Relaxed structures: amorphous Si81B14Ca5 oxynitride with 25% N

A learned potential made each cell by melting and quenching, and DFT then relaxed it at 0 K.

A cell of the glass, with its volume free (B5Ca2N15O45Si29), relaxed in r2SCAN+rVV10:
96
Lattice="10.9136 0 0 0 10.9136 0 0 0 10.9136" pbc="T T T"
O 0.973 0.595 0.199
O 4.861 3.509 0.217
B 1.296 8.077 0.212
Si 7.202 5.49 0.262
O 9.51 10.172 0.296
Si 9.216 3.225 0.408
Si 7.858 10.004 0.381
O 2.508 4.6 0.631
O 8.268 6.686 0.784
O 7.41 0.532 0.939
O 10.483 4.02 1.108
O 3.48 1.017 1.211
N 1.748 8.605 1.295
Si 1.865 0.902 1.491
O 8.264 2.86 1.627
N 7.361 8.833 1.618
Si 5.329 3.596 1.79
N 6.475 4.911 1.818
B 7.929 7.52 1.879
O 5.369 10.224 2.011
Si 7.483 1.566 2.135
O 1.371 2.309 2.076
Si 2.793 4.959 2.199
B 6.017 9.026 2.162
Si 4.684 0.75 2.294
N 5.841 2.043 2.338
Si 0.4 3.526 2.444
O 3.3 6.448 2.443
B 2.052 9.343 2.404
O 1.619 10.673 2.591
O 4.001 3.966 2.678
O 5.369 7.97 2.79
O 1.367 4.729 2.946
N 8.002 6.905 3.187
O 8.452 1.004 3.322
Si 7.136 5.385 3.358
Si 3.899 7.574 3.424
N 2.94 8.956 3.493
O 10.272 3.052 3.567
O 4.026 0.642 3.763
O 7.925 4.124 4.023
Si 9.606 1.713 4.227
O 10.858 0.735 4.483
Si 3.39 10.251 4.5
N 6.372 6.02 4.835
Si 7.436 7.397 4.75
O 6.851 8.88 4.92
O 2.023 2.475 5.019
O 3.948 6.953 4.951
Si 1.208 1.097 5.413
O 2.193 10.766 5.405
O 6.706 0.454 5.527
O 4.517 9.733 5.53
Si 8.191 3.741 5.59
N 8.936 2.175 5.705
Si 4.912 5.92 5.748
N 4.261 4.338 5.875
Si 6.06 9.929 5.851
O 8.477 7.372 6.006
Si 2.966 3.226 6.114
N 6.773 3.078 6.291
O 9.113 4.864 6.312
Si 7.511 1.539 6.436
O 0.056 6.863 6.634
Si 5.252 3.325 6.916
Si 9.403 6.35 6.887
O 0.77 1.176 6.981
N 4.001 2.122 7.007
B 0.491 8.062 6.983
O 1.837 3.896 7.11
N 0.875 9.236 7.275
O 5.269 6.353 7.357
O 6.2 9.67 7.454
Si 1.02 10.747 7.944
O 7.469 0.972 7.958
O 5.555 3.937 8.384
O 9.049 6.572 8.415
O 2.528 0.175 8.513
Si 3.642 1.359 8.53
Si 1.522 3.483 8.61
Ca 7.174 7.813 8.617
Si 6.463 10.796 8.703
Si 5.23 5.476 8.819
O 10.705 0.016 8.982
O 5.059 0.715 9.039
O 0.278 4.079 9.28
N 2.811 2.711 9.437
O 3.698 5.288 9.398
N 7.136 9.788 9.819
N 6.273 6.095 9.942
O 0.818 7.485 10.11
Ca 10.266 5.904 10.188
Si 3.498 3.999 10.4
Si 10.405 0.42 10.497
O 9.659 1.887 10.547
O 8.35 4.393 10.563

A cell of the glass, with its volume free (B5Ca2N15O45Si29), relaxed in r2SCAN+rVV10:
96
Lattice="10.7483 0 0 0 10.7483 0 0 0 10.7483" pbc="T T T"
O 4.393 7.877 0.032
Si 10.158 7.464 0.095
Si 4.175 6.262 0.235
O 2.593 5.889 0.26
O 0.354 8.765 0.256
B 10.275 2.139 0.389
Si 2.343 1.301 0.516
O 0.875 2.11 0.608
O 7.061 7.424 0.642
B 6.102 2.892 0.829
O 2.023 10.525 1.012
O 6.518 1.589 1.059
N 9.387 1.404 1.306
Si 1.322 9.196 1.506
O 9.505 7.288 1.579
Si 7.797 0.945 1.77
O 3.377 1.728 1.762
O 5.684 3.707 1.854
N 4.455 6.084 1.902
Si 7.961 7.027 1.935
O 2.388 8.039 1.876
O 7.616 10.103 2.072
O 7.868 5.464 2.356
Si 4.759 4.676 2.775
Si 3.536 7.332 2.769
Si 9.623 2.064 2.859
O 9.768 3.687 2.893
O 0.432 9.386 2.853
O 4.601 8.534 3.175
Si 3.805 2.006 3.275
O 3.524 3.661 3.333
O 7.563 7.848 3.267
N 8.047 1.585 3.379
Si 8.761 4.76 3.496
O 0.14 1.509 3.633
Si 7.729 9.436 3.562
O 5.4 1.935 3.718
O 3.012 6.623 4.08
O 3.085 1.005 4.32
N 5.439 5.159 4.264
Si 6.851 2.192 4.368
O 7.555 3.914 4.377
Si 0.005 9.309 4.4
O 9.114 9.679 4.398
O 9.473 5.732 4.515
O 6.455 9.813 4.553
Si 5.033 8.945 4.659
B 6.629 4.85 4.936
Ca 2.446 4.801 5.037
O 0.124 7.835 5.037
Si 0.256 1.292 5.232
N 0.934 10.45 5.342
O 3.806 9.606 5.478
Si 2.662 0.002 5.595
O 5.544 7.714 5.601
O 1.366 2.412 5.675
Si 5.148 6.12 5.719
Si 10.145 6.578 5.772
O 9.571 1.637 5.88
N 6.787 2.013 6.03
O 6.732 5.523 6.098
O 3.949 2.828 6.304
O 0.669 5.584 6.261
N 3.909 5.612 6.65
Si 8.265 1.45 6.892
Si 2.467 2.361 6.923
Si 5.416 2.458 7.022
N 9.074 6.999 6.966
Ca 7.514 8.745 6.974
N 2.731 0.694 7.2
O 8.123 10.712 7.357
O 1.792 3.583 7.749
O 5.782 3.774 7.829
Si 0.948 4.989 7.801
O 5.19 1.247 8.032
O 8.528 2.541 8.053
Si 3.705 6.14 8.193
O 4.142 7.727 8.18
N 10.142 4.884 8.422
Si 8.951 6.181 8.425
Si 3.795 0.647 8.68
N 2.014 6.008 8.674
Si 9.021 3.74 9.003
N 7.787 5.001 9.078
Si 6.14 4.507 9.204
O 6.551 8.249 9.219
O 4.442 10.001 9.217
Si 4.877 8.501 9.381
N 4.801 5.547 9.532
N 8.868 7.451 9.695
N 3.02 1.532 9.796
B 1.649 6.056 10.067
B 7.499 7.722 10.117
O 9.669 3.012 10.286
O 6.216 3.341 10.329
O 0.365 6.22 10.511

A cell of the glass, with its volume free (B5Ca2N15O47Si30), relaxed in r2SCAN+rVV10:
99
Lattice="10.8478 0 0 0 10.8478 0 0 0 10.8478" pbc="T T T"
B 8.753 3.755 0.094
Si 1.833 3.375 0.336
O 3.353 4.003 0.425
Si 3.744 7.041 0.389
O 4.531 8.436 0.439
O 9.465 4.694 0.71
O 5.982 4.028 0.834
Si 4.457 9.98 0.788
O 2.871 10.292 0.794
O 8.226 2.739 0.872
O 9.1 7.489 0.934
Si 10.394 10.081 1.028
Si 2.116 0.815 1.083
N 0.476 0.587 1.498
N 0.536 6.139 1.5
Si 6.84 2.975 1.674
N 0.704 3.273 1.658
O 0.364 8.812 1.669
O 5.931 1.65 1.764
O 8.97 10.258 1.827
O 3.291 6.519 1.883
Si 10.575 4.668 1.956
Si 10.385 7.45 1.993
O 5.246 10.293 2.18
O 2.888 1.545 2.336
B 6.081 0.486 2.45
Si 0.071 1.914 2.535
O 7.059 6.336 2.792
O 9.395 1.638 3.116
O 7.151 3.605 3.139
Si 8.681 0.141 3.24
O 5.09 7.638 3.236
Si 4.063 6.388 3.32
B 6.455 7.463 3.335
O 7.086 0.41 3.37
O 9.989 4.535 3.406
O 9.792 7.516 3.48
O 5.007 5.054 3.557
Si 6.653 5.059 3.735
Si 2.494 1.879 3.883
O 0.872 1.946 3.963
N 7.159 8.332 4.192
O 3.191 3.271 4.307
Si 8.873 8.315 4.55
N 9.152 10.041 4.574
N 3.078 6.218 4.734
O 2.896 0.601 4.769
Ca 8.954 3.452 4.941
O 7.3 5.138 5.187
Si 3.102 4.536 5.329
B 6.412 8.868 5.296
O 2.204 8.929 5.436
O 5.281 8.154 5.79
Si 2.325 7.359 5.86
O 9.183 1.304 6.036
O 8.988 7.846 6.048
Si 2.41 10.476 5.971
O 1.686 4.291 6.088
O 0.827 6.766 6.093
N 6.747 10.058 6.082
Si 8.473 10.575 6.077
O 4.309 4.319 6.43
O 1.043 0.246 6.665
O 3.794 10.413 6.839
Si 0.723 5.337 6.89
Ca 8.196 6.252 7.146
Si 10.419 0.856 7.219
N 10.043 4.715 7.209
Si 5.375 10.217 7.181
Si 4.887 7.608 7.299
O 6.885 3.74 7.367
N 3.213 7.271 7.44
Si 5.438 4.61 7.514
O 5.778 6.237 7.548
N 9.352 10.335 7.552
O 5.749 0.678 8.026
O 1.571 5.718 8.24
O 5.412 8.874 8.178
N 10.485 2.068 8.338
Si 9.818 3.538 8.368
B 2.478 6.672 8.6
Si 6.92 3.357 9.003
O 8.517 8.061 9.029
Si 8.861 9.733 9.032
N 5.321 4.043 9.131
Si 6.279 0.516 9.537
N 8.507 3.877 9.48
O 7.53 10.385 9.657
O 6.792 1.992 9.814
O 10.631 6.759 9.779
N 2.454 6.867 10.094
O 1.032 4.452 10.265
Si 9.568 7.852 10.279
N 10.046 9.55 10.274
O 5.097 0.05 10.489
Si 0.983 6.065 10.635
O 2.135 1.859 10.676
Si 4.796 4.478 10.693
O 4.909 6.08 10.683

A cell of the glass, with its volume free (B6CaN16O46Si30), relaxed in r2SCAN+rVV10:
99
Lattice="11.3433 0 0 0 11.3433 0 0 0 11.3433" pbc="T T T"
N 2.143 4.832 0.086
N 6.881 2.209 0.23
Si 9.732 4.947 0.312
O 1.639 9.198 0.333
O 8.42 0.001 0.382
N 11.1 1.514 0.609
B 6.608 7.319 0.812
O 9.757 6.346 1.148
O 10.508 9.86 1.238
B 6.684 2.924 1.27
B 2.197 4.105 1.277
O 9.871 3.772 1.4
Si 0.615 9.221 1.594
Si 11.086 2.721 1.711
N 6.973 7.813 1.949
O 1.176 3.479 1.954
O 3.504 3.994 1.954
N 6.214 3.648 2.345
O 0.293 7.798 2.302
Si 10.273 6.959 2.531
O 1.387 10.059 2.726
Si 4.574 3.374 2.994
B 7.592 7.26 3.037
O 10.689 2.109 3.165
N 9.018 7.764 3.383
O 4.187 1.848 3.458
O 10.735 5.725 3.519
Si 6.616 4.604 3.793
N 6.964 6.261 3.941
O 3.514 10.922 3.87
Si 2.203 9.957 4.1
B 3.863 0.823 4.322
O 5.043 4.283 4.302
O 7.844 3.849 4.585
Si 11.036 2.113 4.699
N 2.613 8.391 4.716
O 1.326 2.254 4.886
Si 8.943 8.563 4.861
Si 10.951 5.947 5.091
O 10.01 9.709 5.128
O 1.225 10.611 5.225
O 10.472 0.817 5.43
N 1.298 5.527 5.353
O 10.316 3.317 5.497
Si 6.667 6.994 5.51
O 0.021 7.507 5.529
Si 1.651 7.287 5.628
O 5.11 7.484 5.562
N 3.748 1.049 5.795
Si 8.924 4.092 5.78
N 7.695 8.262 5.816
Si 11.064 10.728 5.806
B 2.099 4.618 5.885
O 9.611 5.589 5.91
Si 3.821 8.288 5.997
Si 2.392 2.062 6.077
N 2.913 3.719 6.433
O 4.179 9.754 6.526
O 6.675 5.752 6.571
N 2.721 7.308 6.957
Si 4.36 11.271 7.014
O 8.165 3.732 7.166
O 5.473 3.495 7.298
O 1.617 1.649 7.435
O 11.235 10.664 7.392
O 5.903 0.117 7.482
Si 6.76 4.473 7.536
Si 3.991 3.853 7.813
O 3.495 0.142 8.372
O 3.956 5.342 8.439
O 9.902 8.758 8.405
Si 2.771 6.54 8.512
O 7.358 9.541 8.583
Si 2.564 1.393 8.738
Si 11.074 9.814 8.74
O 1.441 5.578 8.802
Si 6.771 11.039 8.796
O 3.471 2.745 8.888
O 6.608 4.883 9.08
O 8.156 6.979 9.103
O 1.127 9.1 9.085
O 7.91 0.824 9.227
Si 8.497 8.547 9.178
N 3.12 7.464 9.85
O 1.643 1.048 9.983
Si 7.368 5.93 10.065
N 10.662 10.832 10.08
O 6.059 11.178 10.29
Si 0.977 5.505 10.422
Si 1.715 8.227 10.35
O 10.872 4.772 10.524
Si 0.234 0.762 10.677
O 0.612 7.078 10.75
O 8.813 8.96 10.726
Si 7.324 0.81 10.817
O 8.323 4.939 10.908
Ca 4.225 5.671 10.955
N 6.255 6.705 11.026
Si 9.554 10.269 11.335

A cell of the glass, with its volume free (B5Ca2N15O47Si30), relaxed in r2SCAN+rVV10:
99
Lattice="11.0349 0 0 0 11.0349 0 0 0 11.0349" pbc="T T T"
O 1.794 4.875 0.156
O 7.756 3.952 0.349
Si 1.457 6.441 0.331
Si 4.539 6.612 0.272
N 2.945 7.346 0.269
O 3.696 10.048 0.287
O 8.523 1.252 0.411
O 10.911 2.982 0.399
Si 2.473 8.99 0.426
O 0.654 0.496 1.117
B 7.435 1.427 1.113
O 9.747 5.129 1.727
O 5.168 6.752 1.738
N 6.357 1.546 1.79
Si 8.34 4.355 1.802
O 0.753 6.633 1.778
O 1.823 9.295 1.889
Si 1.256 10.714 2.348
O 7.254 5.276 2.546
O 8.673 2.999 2.656
Si 10.543 6.157 2.702
O 9.499 7.381 2.932
O 2.536 0.468 3.035
Si 6.076 6.328 3.025
Si 5.77 1.717 3.322
B 3.748 0.323 3.448
O 4.61 2.87 3.41
O 0.148 10.625 3.504
N 4.995 0.256 3.805
O 2.581 4.591 3.826
N 6.733 7.659 3.808
O 5.107 5.412 3.938
Si 8.374 7.635 4.086
Si 8.484 2.581 4.206
Si 4.116 4.182 4.201
N 11.001 5.456 4.266
O 6.967 2.046 4.421
O 2.073 7.217 4.372
O 8.734 9.214 4.529
O 9.458 1.309 4.597
Si 1.663 5.715 4.637
Si 10.761 0.407 4.809
O 8.834 3.877 5.094
Ca 6.182 9.653 5.091
O 8.782 6.573 5.288
O 0.989 1.229 5.394
Si 9.7 5.236 5.421
O 4.148 3.908 5.823
B 8.97 9.601 5.81
O 10.398 10.193 5.967
Ca 2.858 8.141 6.145
O 3.921 10.17 6.246
O 2.023 5.389 6.265
N 4.484 6.501 6.589
Si 3.548 5.082 6.78
N 8.081 9.595 6.824
Si 1.099 1.625 6.983
O 10.019 5.041 7.016
B 5.662 6.594 7.113
O 10.891 2.603 7.234
O 2.523 2.146 7.548
Si 0.246 9.8 7.468
O 0.872 0.219 7.726
O 5.757 0.493 7.66
O 6.804 6.662 7.696
N 1.294 8.522 7.726
Si 4.412 10.515 7.708
Si 10.275 3.843 8.088
O 4.97 9.054 8.286
O 3.645 4.74 8.363
Si 8.568 9.577 8.43
N 10.189 9.293 8.707
O 8.125 0.145 8.953
N 8.941 3.236 9.021
N 3.538 0.144 9.087
Si 6.485 0.625 9.102
Si 2.991 1.763 9.095
O 0.392 4.348 9.107
O 6.234 4.391 9.134
Si 7.14 6.952 9.325
Si 0.567 8.365 9.271
N 7.566 8.601 9.369
Si 4.664 4.2 9.509
O 4.295 2.627 9.584
Si 5.91 8.954 9.65
O 6.99 2.002 9.711
O 8.212 5.825 9.706
O 10.299 1.021 9.825
Si 8.746 1.619 9.797
Si 7.742 4.227 9.782
O 0.484 6.978 10.139
N 1.752 2.163 10.174
N 5.654 7.338 10.203
N 5.731 10.572 10.219
B 4.267 10.684 10.26
O 1.339 9.337 10.365
Si 0.991 3.708 10.461
Si 0.355 1.479 10.924
O 4.436 5.04 10.873

A cell of the glass, with its volume free (B5Ca2N15O45Si29), relaxed in r2SCAN+rVV10:
96
Lattice="10.8743 0 0 0 10.8743 0 0 0 10.8743" pbc="T T T"
O 1.049 3.14 0.005
O 6.647 3.8 0.091
Si 2.774 9.349 0.318
B 6.882 10.52 0.398
N 0.031 0.698 0.475
Si 5.196 3.526 0.699
Si 5.223 7.649 0.7
Si 3.523 1.224 0.925
Ca 9.772 9.634 1.009
O 4.946 1.964 1.122
O 3.629 10.468 1.092
Si 0.707 2.037 1.205
O 4.116 6.583 1.163
O 2.105 8.189 1.248
O 8.666 4.759 1.251
N 7.526 10.087 1.493
N 2.282 1.766 1.976
O 4.917 4.296 2.077
Si 2.829 6.971 2.074
N 5.879 8.232 2.131
O 2.025 5.588 2.349
O 9.08 7.061 2.268
O 10.741 2.669 2.44
B 7.047 9.125 2.375
Si 8.459 5.586 2.616
O 10.254 9.307 3.065
O 8.272 2.545 3.279
N 6.825 5.726 3.273
B 2.409 2.01 3.376
O 3.265 7.592 3.512
Si 9.302 8.156 3.538
Si 9.749 3.176 3.581
Si 5.459 4.547 3.576
Si 6.437 7.377 3.616
N 9.632 4.884 3.675
N 7.626 8.611 3.663
Si 2.237 4.852 3.813
O 2.186 3.245 3.941
O 6.625 0.518 4.16
O 2.752 1.055 4.314
Si 7.087 2.089 4.323
N 5.833 3.174 4.413
N 3.89 5.196 4.388
B 10.499 5.797 4.39
O 4.55 9.824 4.379
O 0.964 5.463 4.675
Si 3.945 6.859 4.822
N 9.903 7.112 4.794
O 10.218 2.779 5.121
N 5.565 7.264 5.129
Si 3.467 10.777 5.145
Si 5.832 10.484 5.217
O 7.844 1.907 5.75
O 2.416 9.925 6
O 4.699 0.61 6.06
O 3.06 7.283 6.088
Ca 4.366 3.047 6.175
O 6.524 9.421 6.214
Si 9.145 2.652 6.324
Si 10.097 7.572 6.422
Si 6.166 7.86 6.655
O 0.692 8.091 6.703
Si 2.198 8.494 6.722
O 9.208 8.821 6.983
N 8.454 3.925 7.316
O 9.844 6.225 7.295
N 7.231 6.852 7.577
O 9.58 1.82 7.669
O 4.859 4.332 7.808
Si 8.44 5.538 7.771
O 5.082 8.104 7.87
O 7.83 10.639 8.218
O 2.63 8.556 8.273
Si 8.944 9.521 8.418
Si 8.473 2.67 8.555
O 2.459 3.682 8.646
O 7.064 1.897 8.734
O 1.073 1.343 8.847
Si 3.874 7.737 8.849
Si 3.834 4.588 8.972
B 7.038 0.541 9.054
O 3.519 6.207 9.118
O 10.267 10.091 9.16
Si 7.425 7.117 9.317
N 8.214 5.629 9.512
O 8.395 8.417 9.531
Si 1.9 2.521 9.636
Si 0.534 0.167 9.854
O 8.985 3.172 10
N 6.35 0.023 10.152
O 1.71 9.904 10.17
O 3.085 1.589 10.283
O 6.201 7.188 10.389
O 4.077 8.499 10.408
O 4.165 4.103 10.484
Si 8.121 4.379 10.673
